Relaxed structures: Fm-3m CeO2(111) on P63/m Si3N4(0001)

4 cells of CeO2(111) on 1 of Si3N4(0001), with [1-10] along [11-20]; the film is strained by −0.9% and −0.9% in the plane and +1.2% along its normal. The learned potential PET-MAD placed the film on the substrate, for up to three pairs of terminations. DFT then relaxed up to 6 Å on each side of the interface, with the rest of the substrate held and the rest of the film rigid, and the same atoms of each slab alone.

The interface (24 Ce, 52 N, 48 O and 39 Si atoms), relaxed in r2SCAN+rVV10:
163
Lattice="7.5971 0 0 -3.7985 6.5793 0 0 0 50.4" pbc="T T F"
N -0.004 4.39 6.85
N 5.223 0.261 7.043
N 1.411 1.934 7.049
N 4.756 4.396 7.046
Si 0.042 2.711 7.316
Si -1.481 5.187 7.318
Si 1.431 5.266 7.313
Si 5.189 1.178 8.447
Si 2.226 1.498 8.449
Si 3.978 3.906 8.45
N 3.799 2.194 8.506
N -1.04 2.274 8.546
N 2.345 4.546 8.547
N -1.315 6.343 8.548
N 5.251 0.237 9.968
N 1.377 1.915 9.969
Si -0.185 2.654 10.02
N -0.002 4.386 9.966
N 4.764 4.431 9.969
Si 1.59 5.095 10.022
Si -1.41 5.412 10.022
Si 5.178 1.157 11.431
Si 2.211 1.518 11.431
N -1.023 2.185 11.445
N 3.799 2.193 11.435
Si 4.006 3.905 11.431
N 2.416 4.599 11.445
N -1.394 6.373 11.446
N 5.205 0.201 12.887
N 1.37 1.972 12.887
Si -0.215 2.672 12.887
N 0 4.386 12.887
N 4.821 4.407 12.887
Si 1.592 5.057 12.887
Si -1.377 5.43 12.887
Si 5.176 1.149 14.339
Si 2.206 1.522 14.339
N -1.022 2.172 14.339
N 3.799 2.193 14.339
Si 4.014 3.907 14.339
N 2.428 4.608 14.339
N -1.406 6.378 14.339
N 5.205 0.201 15.79
N 1.37 1.972 15.79
Si -0.215 2.672 15.79
N 0 4.386 15.79
N 4.821 4.407 15.79
Si 1.592 5.057 15.79
Si -1.377 5.43 15.79
Si 5.176 1.149 17.241
Si 2.206 1.522 17.241
N -1.022 2.172 17.241
N 3.799 2.193 17.241
Si 4.014 3.907 17.241
N 2.428 4.608 17.241
N -1.406 6.378 17.241
N 5.205 0.201 18.693
N 1.37 1.972 18.693
Si -0.215 2.672 18.693
N 0 4.386 18.693
N 4.821 4.407 18.693
Si 1.592 5.057 18.693
Si -1.377 5.43 18.693
Si 5.181 1.159 20.145
Si 2.212 1.513 20.145
N -1.013 2.179 20.148
N 3.799 2.193 20.121
Si 4.003 3.907 20.145
N 2.418 4.612 20.147
N -1.404 6.367 20.148
N 5.224 0.237 21.606
N 1.392 1.937 21.606
Si -0.175 2.663 21.588
N 0.001 4.386 21.598
N 4.781 4.406 21.606
Si 1.581 5.096 21.588
Si -1.404 5.4 21.588
N 3.8 2.193 22.989
Si 5.202 1.22 23.073
Si 2.255 1.465 23.073
N -0.965 2.205 23.065
Si 3.941 3.895 23.073
N 2.373 4.641 23.065
N -1.406 6.313 23.065
Si 0.001 2.629 24.43
Si -1.521 5.265 24.43
Si 1.523 5.265 24.43
N 5.194 0.349 24.515
N 1.506 1.908 24.514
N 4.7 4.323 24.514
N 0.001 4.386 24.56
O -0.436 2.282 25.992
O 2.043 5.06 25.991
O -1.602 5.818 25.992
O 3.8 2.194 26.432
Ce 5.589 0.998 26.872
Ce 1.871 1.242 26.871
Ce 3.941 4.34 26.871
Ce 0.002 4.387 27.138
O 0.002 0.001 27.6
O 1.788 3.278 27.809
O -1.851 3.394 27.809
O 0.069 6.488 27.808
O 1.908 1.086 29.298
O 5.706 1.109 29.298
O 3.787 4.387 29.298
O 0.002 4.387 29.421
Ce 0.002 0.001 30.088
Ce 3.806 0.013 30.15
Ce 1.91 3.28 30.15
Ce 5.687 3.289 30.15
O 0.005 2.174 30.923
O 3.801 2.194 30.936
O -1.915 5.491 30.923
O 1.917 5.495 30.923
O 0.002 0.001 32.504
O 3.801 0.001 32.504
O -1.897 3.29 32.504
O 1.901 3.29 32.504
Ce 0.002 2.194 33.3
Ce 3.801 2.194 33.3
Ce -1.897 5.483 33.3
Ce 1.901 5.483 33.3
O 1.901 1.097 34.097
O 5.7 1.097 34.097
O 0.002 4.387 34.097
O 3.801 4.387 34.097
O 0.002 2.194 35.674
O 3.801 2.194 35.674
O -1.897 5.484 35.674
O 1.901 5.484 35.674
Ce 1.901 1.097 36.47
Ce 5.7 1.097 36.47
Ce 0.002 4.387 36.47
Ce 3.801 4.387 36.47
O 0.002 0.001 37.266
O 3.801 0.001 37.266
O -1.897 3.29 37.266
O 1.901 3.29 37.266
O 1.901 1.097 38.834
O 5.7 1.097 38.834
O 0.002 4.387 38.834
O 3.801 4.387 38.834
Ce 0 0.002 39.622
Ce 3.799 0.002 39.622
Ce -1.899 3.292 39.622
Ce 1.9 3.292 39.622
O 0.003 2.194 40.432
O 3.802 2.194 40.432
O -1.896 5.484 40.432
O 1.903 5.484 40.432
O 0.004 0.002 41.973
O 3.802 0.002 41.973
O -1.895 3.291 41.973
O 1.903 3.291 41.973
Ce 0.004 2.193 42.78
Ce 3.803 2.193 42.78
Ce -1.895 5.483 42.78
Ce 1.903 5.483 42.78
O 1.905 1.098 43.558
O 5.704 1.098 43.558
O 0.006 4.388 43.558
O 3.805 4.388 43.558

The strained slab of Fm-3m CeO2(111) alone (24 Ce and 48 O atoms), relaxed in r2SCAN+rVV10:
72
Lattice="7.5971 0 0 -3.7985 6.5793 0 0 0 30.72" pbc="T T F"
O 0.002 2.197 6.685
O 3.801 2.197 6.685
O -1.897 5.486 6.685
O 1.901 5.486 6.685
Ce 1.902 1.1 7.466
Ce 5.7 1.1 7.466
Ce 0.002 4.39 7.466
Ce 3.801 4.39 7.466
O 0.002 0.004 8.267
O 3.801 0.004 8.267
O -1.897 3.293 8.267
O 1.901 3.293 8.267
O 1.902 1.099 9.801
O 5.701 1.099 9.801
O 0.003 4.389 9.801
O 3.801 4.389 9.801
Ce 0.003 0.003 10.607
Ce 3.801 0.003 10.607
Ce -1.897 3.293 10.607
Ce 1.902 3.293 10.607
O 0.002 2.196 11.404
O 3.801 2.196 11.404
O -1.897 5.486 11.404
O 1.902 5.486 11.404
O 0.003 0.003 12.98
O 3.802 0.003 12.98
O -1.896 3.293 12.98
O 1.903 3.293 12.98
Ce 0.003 2.196 13.776
Ce 3.802 2.196 13.776
Ce -1.896 5.486 13.776
Ce 1.903 5.486 13.776
O 1.902 1.1 14.572
O 5.701 1.1 14.572
O 0.003 4.389 14.572
O 3.802 4.389 14.572
O 0.003 2.196 16.149
O 3.802 2.196 16.149
O -1.896 5.486 16.149
O 1.903 5.486 16.149
Ce 1.903 1.099 16.945
Ce 5.701 1.099 16.945
Ce 0.003 4.389 16.945
Ce 3.802 4.389 16.945
O 0.003 0.003 17.741
O 3.802 0.003 17.741
O -1.896 3.293 17.741
O 1.902 3.293 17.741
O 1.903 1.099 19.31
O 5.701 1.099 19.31
O 0.003 4.389 19.31
O 3.802 4.389 19.31
Ce 0.002 0.004 20.097
Ce 3.8 0.004 20.097
Ce -1.898 3.294 20.097
Ce 1.901 3.294 20.097
O 0.004 2.197 20.907
O 3.803 2.197 20.907
O -1.895 5.486 20.907
O 1.904 5.486 20.907
O 0.005 0.004 22.448
O 3.803 0.004 22.448
O -1.894 3.293 22.448
O 1.904 3.293 22.448
Ce 0.005 2.196 23.255
Ce 3.804 2.196 23.255
Ce -1.894 5.485 23.255
Ce 1.905 5.485 23.255
O 1.907 1.101 24.034
O 5.705 1.101 24.034
O 0.007 4.39 24.034
O 3.806 4.39 24.034
